Relaxed surfaces of Zr2Se (Pnnm)

Miller indices refer to the conventional cell with roughly a = 12.6 Å, b = 15.8 Å, c = 3.6 Å. A slab's termination, or an adsorbate's site, needn't be the most stable one. Unless it was free, the lattice is the bulk crystal's, which may come from another functional.

A (100) slab (12 Se and 24 Zr atoms), relaxed in RPBE:
36
Lattice="3.6472 0 0 0 16.0036 0 0 0 27.8906" pbc="T T F"
Se 0 1.248 7.557
Se 0 13.573 8.295
Zr 1.824 3.091 8.487
Zr 1.824 15.609 8.937
Zr 1.824 6.898 9.388
Zr 0 9.348 9.583
Zr 1.824 12.056 9.747
Se 0 4.715 9.779
Zr 0 1.741 10.435
Zr 0 14.239 11.145
Se 0 11.32 11.696
Zr 1.824 4.043 11.829
Zr 0 6.717 11.834
Zr 1.824 9.216 12.18
Zr 1.824 0.371 12.696
Se 0 2.41 13.173
Zr 1.824 12.745 13.253
Se 1.824 6.688 13.899
Se 0 14.69 13.991
Zr 0 4.743 14.637
Se 1.824 10.412 14.718
Zr 0 8.373 15.195
Zr 0 1.214 15.71
Zr 0 12.044 16.061
Zr 1.824 14.719 16.056
Se 1.824 3.318 16.195
Zr 1.824 6.237 16.746
Zr 1.824 9.742 17.455
Zr 0 4.055 18.144
Se 1.824 12.717 18.112
Zr 1.824 1.347 18.308
Zr 0 14.899 18.503
Zr 0 7.607 18.953
Zr 0 11.093 19.403
Se 1.824 5.571 19.596
Se 1.824 9.25 20.333

A (100) slab with H added as an adsorbate (1 H, 24 Se and 48 Zr atoms), relaxed in RPBE with the first 54 atoms held:
73
Lattice="7.2944 0 0 0 16.0036 0 0 0 27.8906" pbc="T T F"
Se 0 1.248 6.307
Se 3.647 1.248 6.307
Se 0 13.573 7.045
Se 3.647 13.573 7.045
Zr 1.824 3.091 7.237
Zr 5.471 3.091 7.237
Zr 1.824 15.609 7.687
Zr 5.471 15.609 7.687
Zr 1.824 6.898 8.138
Zr 5.471 6.898 8.138
Zr 0 9.348 8.333
Zr 3.647 9.348 8.333
Se 0 4.715 8.529
Se 3.647 4.715 8.529
Zr 1.824 12.056 8.497
Zr 5.471 12.056 8.497
Zr 0 1.741 9.185
Zr 3.647 1.741 9.185
Zr 0 14.239 9.895
Zr 3.647 14.239 9.895
Se 0 11.32 10.446
Se 3.647 11.32 10.446
Zr 1.824 4.043 10.579
Zr 5.471 4.043 10.579
Zr 0 6.717 10.584
Zr 3.647 6.717 10.584
Zr 1.824 9.216 10.93
Zr 5.471 9.216 10.93
Zr 1.824 0.371 11.446
Zr 5.471 0.371 11.446
Se 0 2.41 11.923
Se 3.647 2.41 11.923
Zr 1.824 12.745 12.003
Zr 5.471 12.745 12.003
Se 1.824 6.688 12.649
Se 5.471 6.688 12.649
Se 0 14.69 12.741
Se 3.647 14.69 12.741
Zr 0 4.743 13.387
Zr 3.647 4.743 13.387
Se 1.824 10.412 13.468
Se 5.471 10.412 13.468
Zr 0 8.373 13.945
Zr 3.647 8.373 13.945
Zr 0 1.214 14.46
Zr 3.647 1.214 14.46
Zr 0 12.044 14.811
Zr 3.647 12.044 14.811
Zr 1.824 14.719 14.806
Zr 5.471 14.719 14.806
Se 1.824 3.318 14.945
Se 5.471 3.318 14.945
Zr 1.824 6.237 15.496
Zr 5.471 6.237 15.496
Zr 1.824 9.745 16.206
Zr 5.471 9.745 16.204
Se 1.824 12.69 16.848
Zr 0.002 4.055 16.895
Zr 3.645 4.055 16.895
Se 5.471 12.737 16.862
Zr 1.824 1.312 17.014
Zr 5.471 1.298 17.024
Zr 0.017 14.853 17.308
Zr 3.631 14.853 17.308
Zr 0.001 7.611 17.702
Zr 3.646 7.611 17.702
Zr 3.662 11.101 18.156
Zr 7.28 11.101 18.156
Se 1.824 5.576 18.345
Se 5.471 5.572 18.344
H 1.824 15.636 18.265
Se 5.471 9.248 19.088
Se 1.824 9.263 19.08

A (100) slab with H added as an adsorbate (1 H, 24 Se and 48 Zr atoms), relaxed in RPBE with the first 54 atoms held:
73
Lattice="7.2944 0 0 0 16.0036 0 0 0 27.8906" pbc="T T F"
Se 0 1.248 6.307
Se 3.647 1.248 6.307
Se 0 13.573 7.045
Se 3.647 13.573 7.045
Zr 1.824 3.091 7.237
Zr 5.471 3.091 7.237
Zr 1.824 15.609 7.687
Zr 5.471 15.609 7.687
Zr 1.824 6.898 8.138
Zr 5.471 6.898 8.138
Zr 0 9.348 8.333
Zr 3.647 9.348 8.333
Se 0 4.715 8.529
Se 3.647 4.715 8.529
Zr 1.824 12.056 8.497
Zr 5.471 12.056 8.497
Zr 0 1.741 9.185
Zr 3.647 1.741 9.185
Zr 0 14.239 9.895
Zr 3.647 14.239 9.895
Se 0 11.32 10.446
Se 3.647 11.32 10.446
Zr 1.824 4.043 10.579
Zr 5.471 4.043 10.579
Zr 0 6.717 10.584
Zr 3.647 6.717 10.584
Zr 1.824 9.216 10.93
Zr 5.471 9.216 10.93
Zr 1.824 0.371 11.446
Zr 5.471 0.371 11.446
Se 0 2.41 11.923
Se 3.647 2.41 11.923
Zr 1.824 12.745 12.003
Zr 5.471 12.745 12.003
Se 1.824 6.688 12.649
Se 5.471 6.688 12.649
Se 0 14.69 12.741
Se 3.647 14.69 12.741
Zr 0 4.743 13.387
Zr 3.647 4.743 13.387
Se 1.824 10.412 13.468
Se 5.471 10.412 13.468
Zr 0 8.373 13.945
Zr 3.647 8.373 13.945
Zr 0 1.214 14.46
Zr 3.647 1.214 14.46
Zr 0 12.044 14.811
Zr 3.647 12.044 14.811
Zr 1.824 14.719 14.806
Zr 5.471 14.719 14.806
Se 1.824 3.318 14.945
Se 5.471 3.318 14.945
Zr 1.824 6.237 15.496
Zr 5.471 6.237 15.496
Zr 1.826 9.75 16.207
Zr 5.468 9.75 16.207
Zr 3.647 4.047 16.903
Zr 0 4.081 16.89
Se 1.826 12.718 16.857
Se 5.469 12.718 16.857
Zr 1.741 1.343 17.07
Zr 5.554 1.343 17.07
Zr 3.647 14.92 17.236
Zr 0 14.851 17.283
Zr 0 7.614 17.705
Zr 3.647 7.614 17.705
H 0 0.697 18.174
Zr 0 11.098 18.152
Zr 3.647 11.101 18.158
Se 1.825 5.58 18.346
Se 5.47 5.58 18.346
Se 1.824 9.259 19.088
Se 5.471 9.259 19.088

A (100) slab with OH added as an adsorbate (1 H, 1 O, 24 Se and 48 Zr atoms), relaxed in RPBE with the first 54 atoms held:
74
Lattice="7.2944 0 0 0 16.0036 0 0 0 27.8906" pbc="T T F"
Se 0 1.248 6.307
Se 3.647 1.248 6.307
Se 0 13.573 7.045
Se 3.647 13.573 7.045
Zr 1.824 3.091 7.237
Zr 5.471 3.091 7.237
Zr 1.824 15.609 7.687
Zr 5.471 15.609 7.687
Zr 1.824 6.898 8.138
Zr 5.471 6.898 8.138
Zr 0 9.348 8.333
Zr 3.647 9.348 8.333
Se 0 4.715 8.529
Se 3.647 4.715 8.529
Zr 1.824 12.056 8.497
Zr 5.471 12.056 8.497
Zr 0 1.741 9.185
Zr 3.647 1.741 9.185
Zr 0 14.239 9.895
Zr 3.647 14.239 9.895
Se 0 11.32 10.446
Se 3.647 11.32 10.446
Zr 1.824 4.043 10.579
Zr 5.471 4.043 10.579
Zr 0 6.717 10.584
Zr 3.647 6.717 10.584
Zr 1.824 9.216 10.93
Zr 5.471 9.216 10.93
Zr 1.824 0.371 11.446
Zr 5.471 0.371 11.446
Se 0 2.41 11.923
Se 3.647 2.41 11.923
Zr 1.824 12.745 12.003
Zr 5.471 12.745 12.003
Se 1.824 6.688 12.649
Se 5.471 6.688 12.649
Se 0 14.69 12.741
Se 3.647 14.69 12.741
Zr 0 4.743 13.387
Zr 3.647 4.743 13.387
Se 1.824 10.412 13.468
Se 5.471 10.412 13.468
Zr 0 8.373 13.945
Zr 3.647 8.373 13.945
Zr 0 1.214 14.46
Zr 3.647 1.214 14.46
Zr 0 12.044 14.811
Zr 3.647 12.044 14.811
Zr 1.824 14.719 14.806
Zr 5.471 14.719 14.806
Se 1.824 3.318 14.945
Se 5.471 3.318 14.945
Zr 1.824 6.237 15.496
Zr 5.471 6.237 15.496
Zr 1.824 9.731 16.203
Zr 5.471 9.74 16.202
Se 1.824 12.674 16.839
Zr 0.004 4.045 16.898
Zr 3.643 4.046 16.897
Se 5.471 12.737 16.859
Zr 5.471 1.293 16.98
Zr 1.824 1.352 17.036
Zr 0.001 14.851 17.326
Zr 3.646 14.851 17.326
Zr 0 7.603 17.701
Zr 3.647 7.603 17.701
Zr 3.654 11.099 18.151
Zr 7.287 11.099 18.151
Se 1.824 5.574 18.349
Se 5.471 5.565 18.345
O 1.823 15.631 18.532
Se 5.471 9.247 19.082
Se 1.824 9.256 19.081
H 1.825 15.836 19.482

A (100) slab with OH added as an adsorbate (1 H, 1 O, 24 Se and 48 Zr atoms), relaxed in RPBE with the first 54 atoms held:
74
Lattice="7.2944 0 0 0 16.0036 0 0 0 27.8906" pbc="T T F"
Se 0 1.248 6.307
Se 3.647 1.248 6.307
Se 0 13.573 7.045
Se 3.647 13.573 7.045
Zr 1.824 3.091 7.237
Zr 5.471 3.091 7.237
Zr 1.824 15.609 7.687
Zr 5.471 15.609 7.687
Zr 1.824 6.898 8.138
Zr 5.471 6.898 8.138
Zr 0 9.348 8.333
Zr 3.647 9.348 8.333
Se 0 4.715 8.529
Se 3.647 4.715 8.529
Zr 1.824 12.056 8.497
Zr 5.471 12.056 8.497
Zr 0 1.741 9.185
Zr 3.647 1.741 9.185
Zr 0 14.239 9.895
Zr 3.647 14.239 9.895
Se 0 11.32 10.446
Se 3.647 11.32 10.446
Zr 1.824 4.043 10.579
Zr 5.471 4.043 10.579
Zr 0 6.717 10.584
Zr 3.647 6.717 10.584
Zr 1.824 9.216 10.93
Zr 5.471 9.216 10.93
Zr 1.824 0.371 11.446
Zr 5.471 0.371 11.446
Se 0 2.41 11.923
Se 3.647 2.41 11.923
Zr 1.824 12.745 12.003
Zr 5.471 12.745 12.003
Se 1.824 6.688 12.649
Se 5.471 6.688 12.649
Se 0 14.69 12.741
Se 3.647 14.69 12.741
Zr 0 4.743 13.387
Zr 3.647 4.743 13.387
Se 1.824 10.412 13.468
Se 5.471 10.412 13.468
Zr 0 8.373 13.945
Zr 3.647 8.373 13.945
Zr 0 1.214 14.46
Zr 3.647 1.214 14.46
Zr 0 12.044 14.811
Zr 3.647 12.044 14.811
Zr 1.824 14.719 14.806
Zr 5.471 14.719 14.806
Se 1.824 3.318 14.945
Se 5.471 3.318 14.945
Zr 1.824 6.237 15.496
Zr 5.471 6.237 15.496
Zr 1.827 9.753 16.208
Zr 5.468 9.753 16.208
Se 1.831 12.686 16.826
Se 5.463 12.687 16.826
Zr 3.647 4.047 16.912
Zr 0 4.104 16.875
Zr 1.774 1.323 17.055
Zr 5.521 1.323 17.056
Zr 3.646 14.871 17.218
Zr 0.001 14.706 17.356
Zr 0 7.624 17.704
Zr 3.647 7.623 17.702
Zr 0 11.129 18.171
Zr 3.647 11.113 18.161
Se 1.824 5.59 18.35
Se 5.47 5.59 18.35
O 0 0.696 18.392
Se 1.821 9.271 19.089
Se 5.474 9.271 19.089
H 0 0.738 19.364

A (100) slab with N added as an adsorbate (1 N, 24 Se and 48 Zr atoms), relaxed in RPBE with the first 38 atoms held:
73
Lattice="7.2944 0 0 0 16.0036 0 0 0 27.8906" pbc="T T F"
Se 0 1.248 6.307
Se 3.647 1.248 6.307
Se 0 13.573 7.045
Se 3.647 13.573 7.045
Zr 1.824 3.091 7.237
Zr 5.471 3.091 7.237
Zr 1.824 15.609 7.687
Zr 5.471 15.609 7.687
Zr 1.824 6.898 8.138
Zr 5.471 6.898 8.138
Zr 0 9.348 8.333
Zr 3.647 9.348 8.333
Se 0 4.715 8.529
Se 3.647 4.715 8.529
Zr 1.824 12.056 8.497
Zr 5.471 12.056 8.497
Zr 0 1.741 9.185
Zr 3.647 1.741 9.185
Zr 0 14.239 9.895
Zr 3.647 14.239 9.895
Se 0 11.32 10.446
Se 3.647 11.32 10.446
Zr 1.824 4.043 10.579
Zr 5.471 4.043 10.579
Zr 0 6.717 10.584
Zr 3.647 6.717 10.584
Zr 1.824 9.216 10.93
Zr 5.471 9.216 10.93
Zr 1.824 0.371 11.446
Zr 5.471 0.371 11.446
Se 0 2.41 11.923
Se 3.647 2.41 11.923
Zr 1.824 12.745 12.003
Zr 5.471 12.745 12.003
Se 1.824 6.688 12.649
Se 5.471 6.688 12.649
Se 0 14.69 12.741
Se 3.647 14.69 12.741
Zr 0 4.735 13.396
Zr 3.647 4.744 13.388
Se 1.821 10.403 13.458
Se 5.473 10.403 13.458
Zr 0 8.372 13.948
Zr 3.647 8.375 13.941
Zr 0 1.239 14.387
Zr 3.647 1.204 14.444
Zr 0 12.031 14.806
Zr 3.647 12.042 14.773
Zr 1.811 14.733 14.835
Zr 5.483 14.733 14.835
Se 1.842 3.302 14.953
Se 5.453 3.302 14.953
Zr 1.831 6.236 15.496
Zr 5.463 6.236 15.496
Zr 1.83 9.732 16.2
Zr 5.465 9.732 16.2
Se 1.834 12.637 16.81
Se 5.461 12.637 16.81
Zr 0 4.098 16.876
Zr 3.647 4.072 16.919
Zr 1.658 1.293 17.11
Zr 5.636 1.293 17.11
Zr 3.647 14.783 17.236
Zr 0 14.64 17.443
Zr 0 7.605 17.707
Zr 3.647 7.61 17.705
N 0 0.557 18.097
Zr 3.647 11.08 18.15
Zr 0 11.083 18.172
Se 1.822 5.583 18.355
Se 5.472 5.583 18.355
Se 1.823 9.243 19.09
Se 5.472 9.243 19.09

A (100) slab with N added as an adsorbate (1 N, 24 Se and 48 Zr atoms), relaxed in RPBE with the first 38 atoms held:
73
Lattice="7.2944 0 0 0 16.0036 0 0 0 27.8906" pbc="T T F"
Se 0 1.248 6.307
Se 3.647 1.248 6.307
Se 0 13.573 7.045
Se 3.647 13.573 7.045
Zr 1.824 3.091 7.237
Zr 5.471 3.091 7.237
Zr 1.824 15.609 7.687
Zr 5.471 15.609 7.687
Zr 1.824 6.898 8.138
Zr 5.471 6.898 8.138
Zr 0 9.348 8.333
Zr 3.647 9.348 8.333
Se 0 4.715 8.529
Se 3.647 4.715 8.529
Zr 1.824 12.056 8.497
Zr 5.471 12.056 8.497
Zr 0 1.741 9.185
Zr 3.647 1.741 9.185
Zr 0 14.239 9.895
Zr 3.647 14.239 9.895
Se 0 11.32 10.446
Se 3.647 11.32 10.446
Zr 1.824 4.043 10.579
Zr 5.471 4.043 10.579
Zr 0 6.717 10.584
Zr 3.647 6.717 10.584
Zr 1.824 9.216 10.93
Zr 5.471 9.216 10.93
Zr 1.824 0.371 11.446
Zr 5.471 0.371 11.446
Se 0 2.41 11.923
Se 3.647 2.41 11.923
Zr 1.824 12.745 12.003
Zr 5.471 12.745 12.003
Se 1.824 6.688 12.649
Se 5.471 6.688 12.649
Se 0 14.69 12.741
Se 3.647 14.69 12.741
Zr 0 4.742 13.388
Zr 3.647 4.754 13.372
Se 1.824 10.418 13.473
Se 5.47 10.418 13.473
Zr 0 8.377 13.947
Zr 3.647 8.381 13.949
Zr 3.647 1.206 14.384
Zr 0 1.262 14.599
Zr 0 12.078 14.801
Zr 3.647 12.054 14.823
Zr 1.823 14.734 14.804
Zr 5.472 14.734 14.804
Se 1.85 3.335 14.924
Se 5.445 3.335 14.924
Zr 1.807 6.242 15.493
Zr 5.487 6.242 15.493
Zr 1.816 9.744 16.207
Zr 5.478 9.744 16.207
Zr 0 3.85 16.929
Zr 3.647 4.106 16.874
Se 1.785 12.729 16.866
Se 5.509 12.729 16.866
N 0 1.422 17.118
Zr 2.107 1.371 17.115
Zr 5.187 1.371 17.115
Zr 0 15.158 17.143
Zr 3.648 14.754 17.34
Zr 0 7.59 17.698
Zr 3.647 7.583 17.691
Zr 3.647 11.088 18.134
Zr 0 11.071 18.168
Se 1.782 5.531 18.319
Se 5.513 5.531 18.319
Se 1.832 9.232 19.08
Se 5.462 9.232 19.08

A (100) slab with N added as an adsorbate (1 N, 24 Se and 48 Zr atoms), relaxed in RPBE with the first 54 atoms held:
73
Lattice="7.2944 0 0 0 16.0036 0 0 0 27.8906" pbc="T T F"
Se 0 1.248 6.307
Se 3.647 1.248 6.307
Se 0 13.573 7.045
Se 3.647 13.573 7.045
Zr 1.824 3.091 7.237
Zr 5.471 3.091 7.237
Zr 1.824 15.609 7.687
Zr 5.471 15.609 7.687
Zr 1.824 6.898 8.138
Zr 5.471 6.898 8.138
Zr 0 9.348 8.333
Zr 3.647 9.348 8.333
Se 0 4.715 8.529
Se 3.647 4.715 8.529
Zr 1.824 12.056 8.497
Zr 5.471 12.056 8.497
Zr 0 1.741 9.185
Zr 3.647 1.741 9.185
Zr 0 14.239 9.895
Zr 3.647 14.239 9.895
Se 0 11.32 10.446
Se 3.647 11.32 10.446
Zr 1.824 4.043 10.579
Zr 5.471 4.043 10.579
Zr 0 6.717 10.584
Zr 3.647 6.717 10.584
Zr 1.824 9.216 10.93
Zr 5.471 9.216 10.93
Zr 1.824 0.371 11.446
Zr 5.471 0.371 11.446
Se 0 2.41 11.923
Se 3.647 2.41 11.923
Zr 1.824 12.745 12.003
Zr 5.471 12.745 12.003
Se 1.824 6.688 12.649
Se 5.471 6.688 12.649
Se 0 14.69 12.741
Se 3.647 14.69 12.741
Zr 0 4.743 13.387
Zr 3.647 4.743 13.387
Se 1.824 10.412 13.468
Se 5.471 10.412 13.468
Zr 0 8.373 13.945
Zr 3.647 8.373 13.945
Zr 0 1.214 14.46
Zr 3.647 1.214 14.46
Zr 0 12.044 14.811
Zr 3.647 12.044 14.811
Zr 1.824 14.719 14.806
Zr 5.471 14.719 14.806
Se 1.824 3.318 14.945
Se 5.471 3.318 14.945
Zr 1.824 6.237 15.496
Zr 5.471 6.237 15.496
Zr 1.825 9.734 16.207
Zr 5.47 9.734 16.207
Se 1.829 12.651 16.831
Se 5.465 12.651 16.831
Zr 0 4.1 16.883
Zr 3.647 4.085 16.905
Zr 1.669 1.302 17.126
Zr 5.625 1.302 17.126
Zr 3.647 14.797 17.224
Zr 0 14.662 17.415
Zr 0 7.608 17.714
Zr 3.647 7.613 17.705
N 0 0.568 18.103
Zr 0 11.084 18.184
Zr 3.647 11.077 18.152
Se 1.824 5.586 18.354
Se 5.471 5.586 18.354
Se 1.823 9.243 19.097
Se 5.471 9.243 19.097

A (100) slab with N added as an adsorbate (1 N, 24 Se and 48 Zr atoms), relaxed in RPBE with the first 54 atoms held:
73
Lattice="7.2944 0 0 0 16.0036 0 0 0 27.8906" pbc="T T F"
Se 0 1.248 6.307
Se 3.647 1.248 6.307
Se 0 13.573 7.045
Se 3.647 13.573 7.045
Zr 1.824 3.091 7.237
Zr 5.471 3.091 7.237
Zr 1.824 15.609 7.687
Zr 5.471 15.609 7.687
Zr 1.824 6.898 8.138
Zr 5.471 6.898 8.138
Zr 0 9.348 8.333
Zr 3.647 9.348 8.333
Se 0 4.715 8.529
Se 3.647 4.715 8.529
Zr 1.824 12.056 8.497
Zr 5.471 12.056 8.497
Zr 0 1.741 9.185
Zr 3.647 1.741 9.185
Zr 0 14.239 9.895
Zr 3.647 14.239 9.895
Se 0 11.32 10.446
Se 3.647 11.32 10.446
Zr 1.824 4.043 10.579
Zr 5.471 4.043 10.579
Zr 0 6.717 10.584
Zr 3.647 6.717 10.584
Zr 1.824 9.216 10.93
Zr 5.471 9.216 10.93
Zr 1.824 0.371 11.446
Zr 5.471 0.371 11.446
Se 0 2.41 11.923
Se 3.647 2.41 11.923
Zr 1.824 12.745 12.003
Zr 5.471 12.745 12.003
Se 1.824 6.688 12.649
Se 5.471 6.688 12.649
Se 0 14.69 12.741
Se 3.647 14.69 12.741
Zr 0 4.743 13.387
Zr 3.647 4.743 13.387
Se 1.824 10.412 13.468
Se 5.471 10.412 13.468
Zr 0 8.373 13.945
Zr 3.647 8.373 13.945
Zr 0 1.214 14.46
Zr 3.647 1.214 14.46
Zr 0 12.044 14.811
Zr 3.647 12.044 14.811
Zr 1.824 14.719 14.806
Zr 5.471 14.719 14.806
Se 1.824 3.318 14.945
Se 5.471 3.318 14.945
Zr 1.824 6.237 15.496
Zr 5.471 6.237 15.496
Zr 1.82 9.734 16.206
Zr 5.475 9.733 16.206
Zr 0 3.83 16.944
Zr 3.647 4.091 16.888
Se 1.786 12.718 16.867
Se 5.508 12.718 16.866
N 0 1.4 17.145
Zr 2.099 1.361 17.137
Zr 5.196 1.361 17.138
Zr 0 15.151 17.142
Zr 3.647 14.749 17.334
Zr 0 7.579 17.696
Zr 3.647 7.575 17.697
Zr 3.648 11.08 18.136
Zr 0 11.059 18.168
Se 1.783 5.523 18.324
Se 5.511 5.523 18.324
Se 1.831 9.223 19.081
Se 5.463 9.223 19.081
